Relaxed crystal structures

Sb2OS2 (P4/nmm), relaxed in r2SCAN+rVV10:
{"group": "P4/nmm", "origin": 2, "cell": {"a": 3.836, "c": 13.537}, "sites": [["Sb", "2c", 0.25, 0.25, 0.09], ["Sb", "2c", 0.25, 0.25, 0.6356], ["O", "2a", 0.75, 0.25, 0], ["S", "2c", 0.25, 0.25, 0.3836], ["S", "2c", 0.25, 0.25, 0.8134]]}

Bi2OTe2 (P4/nmm), relaxed in r2SCAN+rVV10:
{"group": "P4/nmm", "origin": 2, "cell": {"a": 4.195, "c": 15.945}, "sites": [["Bi", "2c", 0.25, 0.25, 0.073], ["Bi", "2c", 0.25, 0.25, 0.6439], ["O", "2a", 0.75, 0.25, 0], ["Te", "2c", 0.25, 0.25, 0.407], ["Te", "2c", 0.25, 0.25, 0.823]]}

Sb2OSe2 (P4/nmm), relaxed in r2SCAN+rVV10:
{"group": "P4/nmm", "origin": 2, "cell": {"a": 3.941, "c": 14.188}, "sites": [["Sb", "2c", 0.25, 0.25, 0.0838], ["Sb", "2c", 0.25, 0.25, 0.6369], ["O", "2a", 0.75, 0.25, 0], ["Se", "2c", 0.25, 0.25, 0.3902], ["Se", "2c", 0.25, 0.25, 0.8163]]}

As2OS2 (P4/nmm), relaxed in r2SCAN+rVV10:
{"group": "P4/nmm", "origin": 2, "cell": {"a": 3.579, "c": 13.019}, "sites": [["As", "2c", 0.25, 0.25, 0.0873], ["As", "2c", 0.25, 0.25, 0.6407], ["O", "2a", 0.75, 0.25, 0], ["S", "2c", 0.25, 0.25, 0.386], ["S", "2c", 0.25, 0.25, 0.8115]]}
